Relaxed structures: Cmcm Fe3Al2Si4(010) on Fm-3m Al(111)

4 cells of Fe3Al2Si4(010) on 21 of Al(111), with [201] along [5-3-2]; the film is strained by +0.9% and −1.2% in the plane and +0.0% along its normal. The learned potential PET-MAD placed the film on the substrate, for up to three pairs of terminations. DFT then relaxed up to 6 Å on each side of the interface, with the rest of the substrate held and the rest of the film rigid, and the same atoms of each slab alone.

The interface (158 Al, 48 Fe and 64 Si atoms), relaxed in r2SCAN+rVV10:
270
Lattice="-9.8444 7.3076 0 -9.8444 -7.3076 0 0 0 38.4" pbc="T T F"
Al -12.659 -4.069 6.595
Al -9.846 -4.069 6.595
Al -7.034 -4.069 6.595
Al -16.878 -1.633 6.595
Al -14.065 -1.633 6.595
Al -11.253 -1.633 6.595
Al -8.44 -1.633 6.595
Al -5.627 -1.633 6.595
Al -2.814 -1.633 6.595
Al -18.284 0.803 6.595
Al -15.472 0.803 6.595
Al -12.659 0.803 6.595
Al -9.846 0.803 6.595
Al -7.034 0.803 6.595
Al -4.221 0.803 6.595
Al -1.408 0.803 6.595
Al -14.065 3.239 6.595
Al -11.252 3.239 6.595
Al -8.44 3.239 6.595
Al -5.627 3.239 6.595
Al -9.846 5.675 6.595
Al -9.843 -5.688 8.914
Al -14.062 -3.252 8.914
Al -11.249 -3.252 8.914
Al -8.437 -3.252 8.914
Al -5.624 -3.252 8.914
Al -18.281 -0.816 8.914
Al -15.468 -0.816 8.914
Al -12.655 -0.816 8.914
Al -9.843 -0.816 8.914
Al -7.03 -0.816 8.914
Al -4.217 -0.816 8.914
Al -1.405 -0.816 8.914
Al -16.875 1.62 8.914
Al -14.062 1.62 8.914
Al -11.249 1.62 8.914
Al -8.437 1.62 8.914
Al -5.624 1.62 8.914
Al -2.811 1.62 8.914
Al -12.655 4.056 8.914
Al -9.843 4.056 8.914
Al -7.03 4.056 8.914
Al -11.251 -4.872 11.21
Al -8.438 -4.872 11.21
Al -15.47 -2.436 11.21
Al -12.657 -2.436 11.21
Al -9.844 -2.436 11.21
Al -7.032 -2.436 11.21
Al -4.219 -2.436 11.21
Al -16.876 0 11.21
Al -14.063 0 11.21
Al -11.251 0 11.21
Al -8.438 0 11.21
Al -5.625 0 11.21
Al -2.813 0 11.21
Al 0 0 11.21
Al -15.47 2.436 11.21
Al -12.657 2.436 11.21
Al -9.844 2.436 11.21
Al -7.032 2.436 11.21
Al -4.219 2.436 11.21
Al -11.251 4.872 11.21
Al -8.438 4.872 11.21
Al -12.657 -4.06 13.507
Al -9.844 -4.06 13.507
Al -7.032 -4.06 13.507
Al -16.876 -1.624 13.507
Al -14.063 -1.624 13.507
Al -11.251 -1.624 13.507
Al -8.438 -1.624 13.507
Al -5.625 -1.624 13.507
Al -2.813 -1.624 13.507
Al -18.282 0.812 13.507
Al -15.47 0.812 13.507
Al -12.657 0.812 13.507
Al -9.844 0.812 13.507
Al -7.032 0.812 13.507
Al -4.219 0.812 13.507
Al -1.406 0.812 13.507
Al -14.063 3.248 13.507
Al -11.251 3.248 13.507
Al -8.438 3.248 13.507
Al -5.625 3.248 13.507
Al -9.844 5.684 13.507
Al -9.809 -5.731 15.645
Al -11.241 -3.24 15.696
Al -7.025 -0.787 15.676
Al -1.473 -0.802 15.748
Al -8.425 -3.195 15.834
Al -18.208 -0.822 15.757
Al -12.678 -0.828 15.755
Al -16.788 1.601 15.777
Al -2.9 1.595 15.785
Al -8.534 1.659 15.797
Al -12.687 4.054 15.834
Al -9.843 4.077 15.807
Al -7.025 4.073 15.832
Al -5.609 -3.287 15.893
Al -15.414 -0.852 15.852
Al -9.865 -0.813 15.945
Al -11.252 1.648 15.878
Al -5.65 1.66 15.85
Al -4.265 -0.836 15.988
Al -14.046 1.626 16.044
Al -14.083 -3.313 16.104
Al -11.136 -4.925 17.741
Al -8.437 -5.046 17.827
Al -7.242 0.677 17.848
Al -19.652 -0.016 17.893
Al -12.266 -2.259 17.998
Al -6.873 -1.991 17.997
Al -11.21 4.929 17.996
Al -12.378 0.399 18.073
Al -8.47 4.875 18.125
Al -16.351 -0.122 18.249
Al -2.987 -0.019 18.348
Al -6.23 3.206 18.361
Al -9.564 -2.523 18.497
Al -9.785 1.223 18.455
Al -13.051 3.049 18.463
Al -15.808 2.876 18.591
Al -13.46 -4.512 18.867
Al -4.656 -2.2 19.632
Al -14.517 -2.134 19.616
Al -5.207 0.9 19.618
Al -14.372 1.062 19.746
Al -8.161 -0.6 20.037
Al -10.942 3.122 20.045
Al -10.967 -0.639 20.062
Al -18.117 -0.534 20.127
Al -8.218 3.027 20.055
Al -10.964 -4.243 20.183
Al -8.192 -4.236 20.201
Al -1.115 -0.562 20.173
Fe -9.581 1.252 21.12
Fe -13.276 3.085 21.137
Fe -5.878 3.085 21.091
Fe -5.888 -4.26 21.192
Fe -9.574 -2.402 21.157
Fe -15.747 -0.562 21.164
Fe -13.255 -0.573 21.223
Fe -3.419 -0.568 21.157
Fe -9.572 4.891 21.175
Fe -9.588 -6.065 21.272
Fe -13.258 -4.203 21.267
Fe -5.902 -0.615 21.283
Si -7.251 1.233 21.534
Si -11.894 1.255 21.504
Si -11.907 4.896 21.526
Si -7.26 4.9 21.488
Si -11.904 -2.398 21.579
Si -7.248 -2.405 21.568
Si -17.11 1.241 21.566
Si -2.071 1.263 21.571
Si -14.507 -2.399 22.136
Si -4.652 -2.419 22.145
Si -4.636 1.257 22.103
Si -14.499 1.254 22.202
Si -9.582 -4.221 22.546
Si -9.569 -0.567 22.491
Si -9.579 3.069 22.498
Si -9.574 6.707 22.545
Si -6.978 -4.234 23.231
Si -16.828 -0.591 23.218
Si -12.16 -0.565 23.228
Si -2.332 -0.586 23.217
Si -12.181 3.071 23.191
Si -6.962 3.08 23.171
Si -12.156 -4.228 23.26
Si -7.005 -0.574 23.256
Fe -10.809 -6.072 23.632
Fe -8.346 -6.063 23.63
Fe -10.793 -2.392 23.622
Fe -8.359 -2.405 23.62
Fe -14.502 -0.589 23.604
Fe -4.65 -0.576 23.609
Fe -10.799 1.252 23.588
Fe -8.355 1.265 23.59
Fe -14.492 3.084 23.618
Fe -4.666 3.077 23.612
Fe -10.806 4.893 23.596
Fe -8.343 4.892 23.589
Al -15.884 -2.418 24.692
Al -13.12 -2.397 24.701
Al -6.033 -2.405 24.703
Al -3.27 -2.409 24.694
Al -15.882 1.242 24.702
Al -3.276 1.242 24.7
Al -13.117 1.257 24.696
Al -6.034 1.265 24.689
Si -9.574 -4.24 24.891
Si -9.581 -0.576 24.867
Si -9.575 3.079 24.867
Si -9.579 6.73 24.888
Si -14.495 -0.577 25.97
Si -4.65 -0.577 25.97
Si -14.495 3.077 25.97
Si -4.65 3.077 25.97
Al -10.97 -6.077 26.129
Al -8.185 -6.042 26.128
Al -10.97 -2.423 26.129
Al -8.185 -2.388 26.128
Al -10.97 1.231 26.129
Al -8.185 1.265 26.128
Al -10.97 4.885 26.129
Al -8.185 4.919 26.128
Fe -9.578 -4.232 27.176
Fe -15.72 -2.4 27.213
Fe -13.277 -2.409 27.216
Fe -5.876 -2.4 27.213
Fe -3.433 -2.409 27.216
Fe -9.578 -0.578 27.176
Fe -13.277 1.245 27.216
Fe -3.433 1.245 27.216
Fe -15.721 1.254 27.213
Fe -5.876 1.254 27.213
Fe -9.578 3.076 27.176
Fe -9.578 6.73 27.176
Si -11.918 -4.239 27.593
Si -7.234 -4.224 27.589
Si -17.078 -0.571 27.589
Si -11.918 -0.585 27.593
Si -7.234 -0.571 27.589
Si -2.074 -0.585 27.593
Si -11.918 3.069 27.593
Si -7.234 3.083 27.589
Si -14.5 -0.577 28.333
Si -4.656 -0.577 28.333
Si -14.5 3.077 28.333
Si -4.656 3.077 28.333
Si -9.581 -6.059 28.491
Si -9.581 -2.405 28.491
Si -9.581 1.249 28.491
Si -9.581 4.903 28.491
Si -12.173 -2.409 29.296
Si -6.984 -2.401 29.289
Si -12.174 1.245 29.296
Si -2.329 1.245 29.296
Si -16.828 1.253 29.289
Si -6.984 1.253 29.289
Si -12.174 4.899 29.296
Si -6.984 4.907 29.289
Fe -10.783 -4.237 29.595
Fe -8.369 -4.227 29.59
Fe -14.5 -2.402 29.633
Fe -4.656 -2.402 29.633
Fe -18.213 -0.573 29.59
Fe -10.783 -0.583 29.595
Fe -8.369 -0.573 29.59
Fe -0.938 -0.583 29.595
Fe -14.5 1.252 29.633
Fe -4.656 1.252 29.633
Fe -10.783 3.071 29.595
Fe -8.369 3.081 29.59
Si -9.556 -6.058 30.808
Al -13.047 -4.234 30.84
Al -6.104 -4.23 30.829
Si -9.556 -2.404 30.808
Al -15.949 -0.576 30.829
Al -13.047 -0.58 30.84
Al -6.104 -0.576 30.829
Al -3.202 -0.58 30.84
Si -9.556 1.249 30.808
Al -13.047 3.074 30.84
Al -6.104 3.078 30.829
Si -9.556 4.903 30.808
Si -14.498 -2.407 31.955
Si -4.654 -2.407 31.955
Si -14.498 1.247 31.955
Si -4.654 1.247 31.955

The strained slab of Cmcm Fe3Al2Si4(010) alone (32 Al, 48 Fe and 64 Si atoms), relaxed in r2SCAN+rVV10:
144
Lattice="-9.8444 7.3076 0 -9.8444 -7.3076 0 0 0 25.6" pbc="T T F"
Al -10.899 -4.226 6.889
Al -8.238 -4.225 6.889
Al -18.082 -0.572 6.889
Al -10.899 -0.572 6.889
Al -8.238 -0.571 6.889
Al -1.054 -0.572 6.889
Al -10.899 3.082 6.889
Al -8.238 3.082 6.889
Fe -9.568 -6.052 7.909
Fe -13.236 -4.226 7.948
Fe -5.9 -4.225 7.949
Fe -9.568 -2.399 7.909
Fe -15.744 -0.572 7.949
Fe -13.236 -0.572 7.948
Fe -5.9 -0.572 7.949
Fe -3.392 -0.572 7.948
Fe -9.568 1.255 7.909
Fe -13.236 3.082 7.948
Fe -5.9 3.082 7.949
Fe -9.568 4.909 7.909
Si -11.9 -2.399 8.235
Si -7.236 -2.398 8.236
Si -17.081 1.255 8.236
Si -11.9 1.255 8.235
Si -7.236 1.256 8.236
Si -2.055 1.255 8.235
Si -11.9 4.909 8.235
Si -7.236 4.909 8.236
Si -14.49 -2.399 8.698
Si -4.646 -2.399 8.698
Si -14.49 1.255 8.698
Si -4.646 1.255 8.698
Si -9.568 -4.226 9.255
Si -9.568 -0.572 9.255
Si -9.568 3.082 9.255
Si -9.568 6.736 9.255
Si -12.166 -4.227 9.934
Si -6.97 -4.225 9.936
Si -16.814 -0.571 9.935
Si -12.166 -0.573 9.935
Si -6.97 -0.571 9.936
Si -2.321 -0.573 9.935
Si -12.166 3.081 9.934
Si -6.97 3.083 9.936
Fe -10.801 -6.055 10.326
Fe -8.336 -6.051 10.326
Fe -10.801 -2.401 10.326
Fe -8.336 -2.397 10.325
Fe -14.49 -0.572 10.322
Fe -4.645 -0.572 10.322
Fe -10.8 1.253 10.326
Fe -8.336 1.257 10.326
Fe -14.49 3.082 10.322
Fe -4.645 3.082 10.322
Fe -10.8 4.907 10.326
Fe -8.336 4.911 10.326
Al -15.862 -2.399 11.402
Al -13.118 -2.399 11.4
Al -6.018 -2.399 11.402
Al -3.274 -2.399 11.4
Al -15.862 1.255 11.402
Al -13.118 1.255 11.4
Al -6.018 1.255 11.402
Al -3.274 1.255 11.4
Si -9.569 -4.227 11.598
Si -9.569 -0.573 11.598
Si -9.569 3.081 11.598
Si -9.569 6.735 11.598
Si -14.487 -0.572 12.684
Si -4.642 -0.572 12.684
Si -14.487 3.082 12.684
Si -4.642 3.082 12.684
Al -10.962 -6.072 12.842
Al -8.177 -6.037 12.842
Al -10.962 -2.418 12.842
Al -8.177 -2.383 12.842
Al -10.962 1.236 12.842
Al -8.177 1.27 12.842
Al -10.962 4.89 12.842
Al -8.177 4.924 12.842
Fe -9.57 -4.227 13.89
Fe -15.712 -2.394 13.927
Fe -13.269 -2.404 13.93
Fe -5.868 -2.394 13.927
Fe -3.425 -2.404 13.93
Fe -9.57 -0.573 13.89
Fe -15.712 1.259 13.927
Fe -13.269 1.25 13.93
Fe -5.868 1.259 13.927
Fe -3.425 1.25 13.93
Fe -9.57 3.081 13.89
Fe -9.57 6.735 13.89
Si -11.91 -4.234 14.307
Si -7.226 -4.219 14.302
Si -17.07 -0.566 14.302
Si -11.91 -0.58 14.307
Si -7.226 -0.566 14.302
Si -2.065 -0.58 14.307
Si -11.91 3.074 14.307
Si -7.226 3.088 14.302
Si -14.492 -0.572 15.047
Si -4.648 -0.572 15.047
Si -14.492 3.082 15.047
Si -4.648 3.082 15.047
Si -9.573 -6.053 15.205
Si -9.573 -2.4 15.205
Si -9.573 1.254 15.205
Si -9.573 4.908 15.205
Si -12.165 -2.404 16.01
Si -6.976 -2.395 16.003
Si -2.321 1.25 16.01
Si -16.82 1.258 16.003
Si -12.165 1.25 16.01
Si -6.976 1.258 16.003
Si -12.165 4.904 16.01
Si -6.976 4.912 16.003
Fe -10.775 -4.232 16.309
Fe -8.361 -4.222 16.303
Fe -14.492 -2.397 16.347
Fe -4.648 -2.397 16.347
Fe -18.205 -0.568 16.303
Fe -10.775 -0.578 16.309
Fe -8.361 -0.568 16.303
Fe -0.93 -0.578 16.309
Fe -14.492 1.257 16.347
Fe -4.648 1.257 16.347
Fe -10.775 3.076 16.309
Fe -8.361 3.086 16.303
Si -9.548 -6.053 17.521
Al -6.096 -4.225 17.543
Si -9.548 -2.399 17.521
Al -15.941 -0.571 17.543
Al -6.096 -0.571 17.543
Si -9.548 1.254 17.521
Al -6.096 3.083 17.543
Si -9.548 4.908 17.521
Al -13.039 -4.229 17.554
Al -13.039 -0.575 17.554
Al -3.194 -0.575 17.554
Al -13.039 3.079 17.554
Si -14.49 -2.402 18.669
Si -4.646 -2.402 18.669
Si -14.49 1.252 18.669
Si -4.646 1.252 18.669

The interface (158 Al, 48 Fe and 64 Si atoms), relaxed in r2SCAN+rVV10:
270
Lattice="-9.8444 7.3076 0 -9.8444 -7.3076 0 0 0 38.4" pbc="T T F"
Al -12.659 -4.069 6.941
Al -9.846 -4.069 6.941
Al -7.034 -4.069 6.941
Al -16.878 -1.633 6.941
Al -14.065 -1.633 6.941
Al -11.253 -1.633 6.941
Al -8.44 -1.633 6.941
Al -5.627 -1.633 6.941
Al -2.814 -1.633 6.941
Al -18.284 0.803 6.941
Al -15.472 0.803 6.941
Al -12.659 0.803 6.941
Al -9.846 0.803 6.941
Al -7.034 0.803 6.941
Al -4.221 0.803 6.941
Al -1.408 0.803 6.941
Al -14.065 3.239 6.941
Al -11.252 3.239 6.941
Al -8.44 3.239 6.941
Al -5.627 3.239 6.941
Al -9.846 5.675 6.941
Al -9.843 -5.688 9.26
Al -14.062 -3.252 9.26
Al -11.249 -3.252 9.26
Al -8.437 -3.252 9.26
Al -5.624 -3.252 9.26
Al -18.281 -0.816 9.26
Al -15.468 -0.816 9.26
Al -12.655 -0.816 9.26
Al -9.843 -0.816 9.26
Al -7.03 -0.816 9.26
Al -4.217 -0.816 9.26
Al -1.405 -0.816 9.26
Al -16.875 1.62 9.26
Al -14.062 1.62 9.26
Al -11.249 1.62 9.26
Al -8.437 1.62 9.26
Al -5.624 1.62 9.26
Al -2.811 1.62 9.26
Al -12.655 4.056 9.26
Al -9.843 4.056 9.26
Al -7.03 4.056 9.26
Al -11.251 -4.872 11.556
Al -8.438 -4.872 11.556
Al -15.47 -2.436 11.556
Al -12.657 -2.436 11.556
Al -9.844 -2.436 11.556
Al -7.032 -2.436 11.556
Al -4.219 -2.436 11.556
Al -16.876 0 11.556
Al -14.063 0 11.556
Al -11.251 0 11.556
Al -8.438 0 11.556
Al -5.625 0 11.556
Al -2.813 0 11.556
Al 0 0 11.556
Al -15.47 2.436 11.556
Al -12.657 2.436 11.556
Al -9.844 2.436 11.556
Al -7.032 2.436 11.556
Al -4.219 2.436 11.556
Al -11.251 4.872 11.556
Al -8.438 4.872 11.556
Al -12.657 -4.06 13.853
Al -9.844 -4.06 13.853
Al -7.032 -4.06 13.853
Al -16.876 -1.624 13.853
Al -14.063 -1.624 13.853
Al -11.251 -1.624 13.853
Al -8.438 -1.624 13.853
Al -5.625 -1.624 13.853
Al -2.813 -1.624 13.853
Al -18.282 0.812 13.853
Al -15.47 0.812 13.853
Al -12.657 0.812 13.853
Al -9.844 0.812 13.853
Al -7.032 0.812 13.853
Al -4.219 0.812 13.853
Al -1.406 0.812 13.853
Al -14.063 3.248 13.853
Al -11.251 3.248 13.853
Al -8.438 3.248 13.853
Al -5.625 3.248 13.853
Al -9.844 5.684 13.853
Al -9.828 -5.648 16.131
Al -14.058 -3.296 16.103
Al -11.194 -3.27 16.145
Al -5.651 -3.204 16.13
Al -15.438 -0.756 16.119
Al -12.677 -0.762 16.13
Al -4.216 -0.791 16.13
Al -11.26 1.624 16.143
Al -8.45 1.635 16.143
Al -7.092 4.041 16.124
Al -12.624 4.108 16.134
Al -8.457 -3.248 16.192
Al -18.247 -0.841 16.159
Al -9.864 -0.832 16.224
Al -7.053 -0.819 16.16
Al -1.375 -0.839 16.165
Al -16.861 1.632 16.15
Al -14.057 1.624 16.164
Al -5.619 1.632 16.183
Al -2.815 1.626 16.173
Al -9.836 4.085 16.214
Al -15.54 -2.423 18.199
Al -12.6 -2.424 18.232
Al -19.599 0.008 18.334
Al -4.221 -2.398 18.377
Al -5.61 -0.004 18.435
Al -2.782 -0.029 18.411
Al -15.425 2.533 18.424
Al -9.857 2.49 18.404
Al -12.652 2.553 18.404
Al -11.316 -4.913 18.507
Al -8.399 -4.855 18.487
Al -8.463 0.012 18.455
Al -16.799 0.084 18.466
Al -11.336 0.087 18.531
Al -7.01 2.42 18.487
Al -7.181 -2.41 18.558
Al -11.061 4.901 18.89
Al -10.025 -2.38 19.212
Al -14.118 -0.41 19.268
Al -4.286 2.88 19.288
Al -8.186 4.973 19.268
Si -9.633 -4.438 20.654
Si -9.568 -0.365 20.688
Si -8.966 2.936 20.682
Si -9.574 6.708 20.719
Al -15.573 -2.415 20.806
Al -12.79 -2.416 20.817
Al -5.711 -2.396 20.761
Al -5.796 1.179 20.808
Al -2.928 1.151 20.811
Al -15.645 1.281 20.778
Al -12.759 1.312 20.787
Al -12.889 4.896 20.813
Fe -10.478 -2.411 21.844
Fe -8.084 4.911 21.843
Fe -8.05 -2.404 21.911
Fe -14.189 -0.546 21.856
Fe -17.934 1.247 21.948
Fe -4.361 3.024 21.864
Fe -10.533 4.856 21.893
Fe -10.509 -6.108 22.015
Fe -4.359 -0.586 21.994
Fe -8.074 1.198 21.99
Fe -10.509 1.298 22.007
Fe -14.229 3.051 21.959
Si -16.526 -0.565 22.235
Si -11.88 -4.266 22.267
Si -6.693 -4.221 22.25
Si -11.866 -0.556 22.26
Si -6.665 -0.617 22.284
Si -2.049 -0.625 22.297
Si -6.698 3.047 22.256
Si -11.935 3.082 22.293
Si -9.238 -4.225 22.998
Si -9.26 -0.599 23.037
Si -9.305 3.076 23.032
Si -9.256 6.712 23.056
Si -14.206 -2.411 23.204
Si -4.381 -2.426 23.27
Si -14.215 1.238 23.263
Si -4.364 1.238 23.273
Si -11.595 -2.414 23.922
Si -6.969 4.898 23.924
Si -6.977 -2.419 23.96
Si -16.81 1.243 23.953
Si -11.632 1.245 23.992
Si -6.949 1.233 23.982
Si -1.792 1.235 23.994
Si -11.605 4.886 23.97
Fe -12.988 -4.229 24.334
Fe -15.435 -0.591 24.322
Fe -12.983 -0.599 24.329
Fe -5.591 3.076 24.328
Fe -9.289 -6.058 24.39
Fe -9.293 -2.421 24.387
Fe -5.597 -0.593 24.372
Fe -3.134 -0.598 24.375
Fe -9.288 1.241 24.397
Fe -15.456 3.062 24.353
Fe -12.995 3.069 24.372
Fe -9.281 4.887 24.38
Al -7.896 3.074 25.448
Al -10.678 -4.231 25.45
Al -7.9 -4.245 25.462
Al -17.741 -0.589 25.452
Al -10.675 -0.598 25.451
Al -7.901 -0.593 25.465
Al -0.828 -0.592 25.462
Al -10.673 3.065 25.47
Si -14.209 -2.412 25.602
Si -4.367 -2.415 25.633
Si -14.214 1.244 25.625
Si -4.368 1.231 25.631
Si -9.285 -6.069 26.711
Si -9.285 -2.416 26.711
Si -9.285 1.238 26.711
Si -9.285 4.892 26.711
Al -12.815 -4.241 26.875
Al -5.762 -4.242 26.875
Al -15.607 -0.588 26.875
Al -12.815 -0.588 26.875
Al -5.762 -0.588 26.875
Al -2.97 -0.588 26.875
Al -12.815 3.066 26.875
Al -5.762 3.066 26.875
Fe -14.212 -2.415 27.941
Fe -4.368 -2.415 27.941
Fe -14.212 1.239 27.941
Fe -4.368 1.239 27.941
Fe -10.519 -4.242 27.98
Fe -8.059 -4.242 27.981
Fe -17.904 -0.588 27.981
Fe -10.519 -0.588 27.98
Fe -8.059 -0.588 27.981
Fe -10.519 3.066 27.98
Fe -8.059 3.066 27.981
Fe -10.519 6.72 27.98
Si -11.879 -2.414 28.349
Si -11.879 1.239 28.349
Si -2.035 1.239 28.349
Si -11.879 4.893 28.349
Si -6.697 -2.414 28.353
Si -16.542 1.24 28.353
Si -6.697 1.24 28.353
Si -6.697 4.894 28.353
Si -9.291 -6.068 29.041
Si -9.291 -2.414 29.041
Si -9.291 1.239 29.041
Si -9.291 4.893 29.041
Si -14.216 -0.588 29.262
Si -4.371 -0.589 29.262
Si -14.216 3.065 29.262
Si -4.371 3.065 29.262
Si -11.626 -4.24 30.07
Si -6.955 -4.242 30.073
Si -16.8 -0.588 30.073
Si -11.626 -0.586 30.07
Si -6.955 -0.588 30.073
Si -1.781 -0.586 30.07
Si -11.626 3.068 30.07
Si -6.955 3.066 30.073
Fe -9.289 -4.24 30.395
Fe -15.428 -2.418 30.369
Fe -12.993 -2.412 30.364
Fe -5.584 -2.418 30.369
Fe -9.289 -0.587 30.395
Fe -15.428 1.236 30.369
Fe -12.993 1.242 30.364
Fe -5.584 1.236 30.369
Fe -3.148 1.242 30.364
Fe -9.289 3.067 30.395
Fe -12.993 4.896 30.364
Fe -9.289 6.721 30.395
Al -10.637 -6.067 31.424
Al -10.637 -2.413 31.424
Al -7.941 -2.415 31.427
Al -17.785 1.239 31.427
Al -10.637 1.241 31.424
Al -7.941 1.239 31.427
Al -10.637 4.895 31.424
Al -7.941 4.893 31.427
Si -14.188 -0.587 31.582
Si -4.343 -0.587 31.582
Si -14.188 3.066 31.582
Si -4.343 3.067 31.582

The strained slab of Cmcm Fe3Al2Si4(010) alone (32 Al, 48 Fe and 64 Si atoms), relaxed in r2SCAN+rVV10:
144
Lattice="-9.8444 7.3076 0 -9.8444 -7.3076 0 0 0 24" pbc="T T F"
Si -8.867 -4.242 6.546
Si -9.698 -0.588 6.544
Si -8.865 3.066 6.546
Si -9.698 6.72 6.544
Al -15.553 -2.417 6.715
Al -12.851 -2.412 6.716
Al -5.708 -2.417 6.715
Al -15.553 1.241 6.715
Al -12.851 1.236 6.716
Al -5.708 1.242 6.715
Al -3.007 1.236 6.716
Al -12.851 4.896 6.716
Fe -14.174 -0.588 7.724
Fe -4.33 -0.588 7.724
Fe -14.23 3.066 7.724
Fe -4.385 3.066 7.724
Fe -10.509 -6.016 7.752
Fe -10.51 -2.468 7.752
Fe -8.05 -2.363 7.752
Fe -17.894 1.186 7.752
Fe -8.049 1.187 7.752
Fe -10.51 1.292 7.752
Fe -10.51 4.84 7.752
Fe -8.049 4.945 7.752
Si -11.923 -4.242 8.081
Si -6.721 -4.242 8.069
Si -16.48 -0.588 8.081
Si -11.839 -0.588 8.07
Si -6.636 -0.588 8.081
Si -1.994 -0.588 8.07
Si -11.923 3.066 8.081
Si -6.721 3.066 8.069
Si -9.301 -4.242 8.879
Si -9.257 -0.588 8.875
Si -9.302 3.066 8.878
Si -9.257 6.72 8.876
Si -14.202 -2.415 9.09
Si -4.357 -2.415 9.09
Si -14.202 1.239 9.09
Si -4.357 1.239 9.09
Si -11.596 -2.422 9.778
Si -6.963 -2.408 9.777
Si -16.807 1.231 9.777
Si -11.596 1.246 9.778
Si -6.962 1.231 9.777
Si -1.752 1.246 9.778
Si -11.596 4.885 9.778
Si -6.963 4.9 9.777
Fe -9.279 -6.069 10.216
Fe -12.994 -4.242 10.175
Fe -9.279 -2.414 10.216
Fe -15.41 -0.588 10.175
Fe -12.957 -0.588 10.156
Fe -5.566 -0.588 10.174
Fe -3.113 -0.588 10.156
Fe -9.279 1.238 10.216
Fe -15.447 3.066 10.155
Fe -12.994 3.066 10.175
Fe -5.602 3.066 10.155
Fe -9.279 4.893 10.216
Al -10.67 -4.242 11.289
Al -7.889 -4.242 11.274
Al -17.733 -0.588 11.288
Al -10.67 -0.588 11.275
Al -7.889 -0.588 11.288
Al -0.825 -0.588 11.275
Al -10.67 3.066 11.289
Al -7.889 3.066 11.274
Si -14.202 -2.415 11.451
Si -4.358 -2.415 11.451
Si -14.202 1.239 11.451
Si -4.358 1.239 11.451
Si -9.276 -6.07 12.534
Si -9.276 -2.416 12.534
Si -9.276 1.238 12.534
Si -9.276 4.892 12.534
Al -12.806 -4.241 12.699
Al -5.754 -4.242 12.698
Al -15.598 -0.588 12.698
Al -12.806 -0.588 12.699
Al -5.754 -0.588 12.698
Al -2.962 -0.588 12.699
Al -12.806 3.066 12.699
Al -5.754 3.066 12.698
Fe -10.51 -4.242 13.804
Fe -8.051 -4.242 13.804
Fe -14.204 -2.415 13.765
Fe -4.359 -2.415 13.765
Fe -17.895 -0.588 13.804
Fe -10.51 -0.588 13.804
Fe -8.051 -0.588 13.804
Fe -14.204 1.239 13.765
Fe -4.359 1.239 13.765
Fe -10.51 3.066 13.804
Fe -8.051 3.066 13.804
Fe -10.51 6.72 13.804
Si -11.871 -2.414 14.173
Si -6.689 -2.414 14.176
Si -16.533 1.24 14.176
Si -11.871 1.239 14.173
Si -6.689 1.24 14.176
Si -2.026 1.239 14.173
Si -11.871 4.893 14.173
Si -6.689 4.894 14.176
Si -9.282 -6.068 14.864
Si -9.282 -2.415 14.864
Si -9.282 1.239 14.864
Si -9.282 4.893 14.864
Si -14.207 -0.589 15.086
Si -4.363 -0.589 15.086
Si -14.207 3.065 15.086
Si -4.363 3.065 15.086
Si -11.617 -4.24 15.893
Si -6.947 -4.242 15.896
Si -16.791 -0.588 15.896
Si -11.617 -0.586 15.893
Si -6.947 -0.588 15.896
Si -1.773 -0.586 15.893
Si -11.617 3.068 15.893
Si -6.947 3.066 15.896
Fe -9.28 -4.24 16.219
Fe -15.419 -2.418 16.192
Fe -12.984 -2.412 16.187
Fe -5.575 -2.418 16.192
Fe -9.28 -0.587 16.219
Fe -15.419 1.236 16.192
Fe -12.984 1.242 16.187
Fe -5.575 1.236 16.192
Fe -3.14 1.242 16.187
Fe -9.28 3.067 16.219
Fe -12.984 4.896 16.187
Fe -9.28 6.721 16.219
Al -10.628 -6.067 17.248
Al -10.628 -2.413 17.248
Al -10.628 1.241 17.248
Al -10.628 4.895 17.248
Al -7.932 -2.415 17.251
Al -17.777 1.239 17.251
Al -7.932 1.239 17.251
Al -7.932 4.893 17.251
Si -14.179 -0.587 17.406
Si -4.334 -0.587 17.406
Si -14.179 3.066 17.406
Si -4.334 3.067 17.406
